Relaxed surfaces of AlCu2 (Cmcm)

Miller indices refer to the conventional cell with roughly a = 7.9 Å, b = 4.4 Å, c = 4.2 Å. A slab's termination, or an adsorbate's site, needn't be the most stable one. Unless it was free, the lattice is the bulk crystal's, which may come from another functional.

A (001) slab (8 Al and 16 Cu atoms), relaxed in r2SCAN:
24
Lattice="4.366 0 0 2.183 3.9858 0 0 0 29.0003" pbc="T T F"
Al 3.454 0 6.959
Cu 1.281 1.318 7.068
Cu 3.464 2.668 7.068
Al 0.906 0 9.181
Cu 3.063 1.322 9.177
Cu 5.246 2.663 9.177
Al 3.478 0 11.315
Cu 1.333 1.334 11.306
Cu 3.516 2.652 11.306
Al 0.91 0 13.442
Cu 3.051 1.337 13.435
Cu 5.234 2.648 13.435
Al 3.456 0 15.559
Cu 1.315 1.337 15.566
Cu 3.498 2.648 15.566
Al 0.888 0 17.685
Cu 3.033 1.334 17.695
Cu 5.216 2.652 17.695
Al 3.46 0 19.819
Cu 1.303 1.322 19.823
Cu 3.486 2.663 19.823
Cu 3.085 1.318 21.932
Cu 5.268 2.668 21.932
Al 0.912 0 22.041

A (010) slab (10 Al and 20 Cu atoms), relaxed in r2SCAN:
30
Lattice="4.2458 0 0 0 7.9716 0 0 0 23.339" pbc="T T F"
Al 1.061 0 7.114
Cu 1.061 2.667 7.176
Cu 1.061 5.304 7.176
Al 3.184 3.986 7.363
Cu 3.184 1.327 7.481
Cu 3.184 6.645 7.481
Cu 1.061 1.328 9.293
Al 1.061 3.986 9.315
Cu 1.061 6.644 9.293
Al 3.184 0 9.646
Cu 3.184 2.658 9.689
Cu 3.184 5.314 9.689
Al 1.061 0 11.496
Cu 1.061 2.652 11.462
Cu 1.061 5.319 11.462
Al 3.184 3.986 11.843
Cu 3.184 1.334 11.877
Cu 3.184 6.638 11.877
Cu 1.061 1.328 13.65
Cu 1.061 6.643 13.65
Al 1.061 3.986 13.692
Al 3.184 0 14.024
Cu 3.184 2.658 14.046
Cu 3.184 5.314 14.046
Cu 1.061 2.659 15.858
Cu 1.061 5.313 15.858
Al 1.061 0 15.976
Cu 3.184 1.319 16.163
Al 3.184 3.986 16.224
Cu 3.184 6.653 16.163

A (310) slab (10 Al and 20 Cu atoms), relaxed in r2SCAN:
30
Lattice="4.2458 0 0 0 7.6666 0 0 0 24.1528" pbc="T T F"
Al 3.184 6.766 7.243
Cu 3.184 1.724 7.264
Cu 3.184 4.265 7.298
Al 1.061 0.592 7.916
Cu 1.061 3.07 7.93
Cu 1.061 5.626 7.895
Al 3.184 2.918 9.406
Cu 3.184 0.406 9.504
Cu 3.184 5.523 9.455
Cu 1.061 1.774 10.24
Al 1.061 4.372 10.233
Cu 1.061 6.895 10.173
Cu 3.184 1.659 11.7
Cu 3.184 4.203 11.671
Al 3.184 6.72 11.662
Al 1.061 0.532 12.49
Cu 1.061 3.049 12.481
Cu 1.061 5.592 12.453
Al 3.184 2.879 13.92
Cu 3.184 5.477 13.913
Cu 3.184 0.357 13.98
Cu 1.061 6.846 14.649
Cu 1.061 1.729 14.698
Al 1.061 4.334 14.747
Cu 3.184 4.181 16.223
Al 3.184 6.66 16.237
Cu 3.184 1.626 16.258
Al 1.061 0.486 16.909
Cu 1.061 2.987 16.855
Cu 1.061 5.528 16.888

A (021) slab (12 Al and 24 Cu atoms), relaxed in r2SCAN:
36
Lattice="6.2192 0 0 -1.1104 6.1193 0 0 0 24.473" pbc="T T F"
Al -0.786 5.849 7.078
Cu 2.036 1.708 7.227
Cu 3.792 3.811 7.227
Cu 4.114 0.041 7.605
Cu 5.803 2.064 7.605
Al 1.33 4.082 7.564
Cu 2.039 0.019 9.034
Al 3.728 2.08 9.015
Cu 5.454 4.11 9.034
Al 5.8 0.35 9.641
Cu 1.24 2.415 9.598
Cu 2.954 4.468 9.598
Cu 3.647 0.418 10.996
Cu 5.349 2.456 10.996
Al 0.819 4.509 10.951
Cu 1.197 0.744 11.547
Cu 4.59 4.808 11.547
Al 2.901 2.77 11.573
Al 5.273 0.79 12.9
Cu 0.757 2.816 12.926
Cu 2.473 4.871 12.926
Cu 2.825 1.104 13.477
Cu 4.527 3.143 13.477
Al 0.026 5.171 13.522
Al 2.374 3.21 14.832
Cu 0.715 1.145 14.875
Cu 4.11 5.212 14.875
Cu -0.084 3.541 15.439
Cu 1.61 5.57 15.439
Al 4.446 1.48 15.458
Cu 2.371 1.497 16.868
Cu 4.06 3.52 16.868
Al -0.486 5.598 16.909
Cu -0.082 1.852 17.246
Cu 3.272 5.869 17.246
Al 1.631 3.831 17.394
